Relaxed structures: Fm-3m Al(100) on Fm-3m NbC(100)

5 cells of Al(100) on 4 of NbC(100), with [031] along [011]; the film is strained by +0.6% and +0.6% in the plane and −0.6% along its normal. The learned potential PET-MAD placed the film on the substrate, for up to three pairs of terminations. DFT then relaxed up to 6 Å on each side of the interface, with the rest of the substrate held and the rest of the film rigid, and the same atoms of each slab alone.

The interface (Al30C24Nb24), relaxed in r2SCAN+rVV10:
78
Lattice="6.3287 0 0 0 6.3287 0 0 0 38.4" pbc="T T F"
C 0.004 0 7.471
C 3.168 0 7.471
C 0.004 3.164 7.471
C 3.168 3.164 7.471
Nb 1.586 1.584 7.688
Nb 4.75 1.584 7.688
Nb 1.586 4.749 7.688
Nb 4.75 4.749 7.688
Nb 0.002 0 9.808
Nb 3.166 0 9.808
C 1.584 1.581 9.753
C 4.748 1.581 9.753
Nb 0.002 3.164 9.808
Nb 3.166 3.164 9.808
C 1.584 4.746 9.753
C 4.748 4.746 9.753
C 0 0 12.005
C 3.164 0 12.005
Nb 1.582 1.582 12.005
Nb 4.747 1.582 12.005
C 0 3.164 12.005
C 3.164 3.164 12.005
Nb 1.582 4.747 12.005
Nb 4.747 4.747 12.005
C 1.582 1.583 14.232
C 4.746 1.582 14.232
C 1.582 4.746 14.232
C 4.747 4.747 14.232
Nb 3.165 0.001 14.267
Nb 6.328 -0.001 14.269
Nb 0.001 3.165 14.267
Nb 3.164 3.164 14.27
C -0.001 0 16.482
C 3.164 0.001 16.459
Nb 1.589 1.566 16.482
Nb 4.762 1.589 16.482
C 0 3.165 16.459
C 3.164 3.164 16.485
Nb 1.566 4.74 16.482
Nb 4.74 4.763 16.482
Nb 0 0.001 18.638
Nb 3.165 0.001 18.572
Nb 3.164 3.164 18.614
Nb 6.328 3.164 18.572
C 1.599 1.572 18.824
C 4.758 1.6 18.824
C 1.571 4.73 18.824
C 4.729 4.758 18.823
Al 2.3 1.338 20.905
Al 4.998 2.304 20.907
Al 1.333 4.04 20.903
Al 4.036 5.003 20.905
Al 0.002 0.008 21.465
Al 3.167 3.173 22.896
Al 4.341 0.685 23.024
Al 0.68 1.998 23.023
Al 5.654 4.347 23.024
Al 1.992 5.659 23.023
Al 0.003 0.009 24.921
Al 2.508 1.296 24.973
Al 5.044 2.514 24.973
Al 1.29 3.832 24.973
Al 3.826 5.049 24.973
Al 4.433 0.641 26.935
Al 0.636 1.907 26.935
Al 3.167 3.173 26.935
Al 5.699 4.439 26.935
Al 1.901 5.704 26.935
Al 0 0.007 28.938
Al 2.532 1.273 28.938
Al 5.063 2.538 28.938
Al 1.266 3.804 28.938
Al 3.797 5.07 28.938
Al 4.431 0.639 30.957
Al 0.633 1.905 30.957
Al 3.165 3.17 30.957
Al 5.696 4.436 30.957
Al 1.899 5.702 30.957

The strained slab of Fm-3m Al(100) alone (Al30), relaxed in r2SCAN+rVV10:
30
Lattice="6.3287 0 0 0 6.3287 0 0 0 24" pbc="T T F"
Al 0.01 0.021 7.079
Al 2.542 1.287 7.079
Al 5.073 2.553 7.079
Al 1.276 3.819 7.079
Al 3.808 5.084 7.079
Al 4.441 0.655 9.078
Al 0.643 1.92 9.078
Al 3.175 3.186 9.078
Al 5.706 4.452 9.078
Al 1.909 5.718 9.078
Al 0.011 0.022 11.047
Al 2.542 1.288 11.047
Al 5.074 2.553 11.047
Al 1.276 3.819 11.047
Al 3.808 5.085 11.047
Al 4.441 0.655 13.005
Al 0.644 1.921 13.005
Al 3.175 3.186 13.005
Al 5.707 4.452 13.005
Al 1.909 5.718 13.005
Al 0.008 0.021 15.009
Al 2.54 1.286 15.009
Al 5.071 2.552 15.009
Al 1.274 3.818 15.009
Al 3.805 5.083 15.009
Al 4.439 0.652 17.028
Al 0.641 1.918 17.028
Al 3.173 3.184 17.028
Al 5.704 4.45 17.028
Al 1.907 5.715 17.028
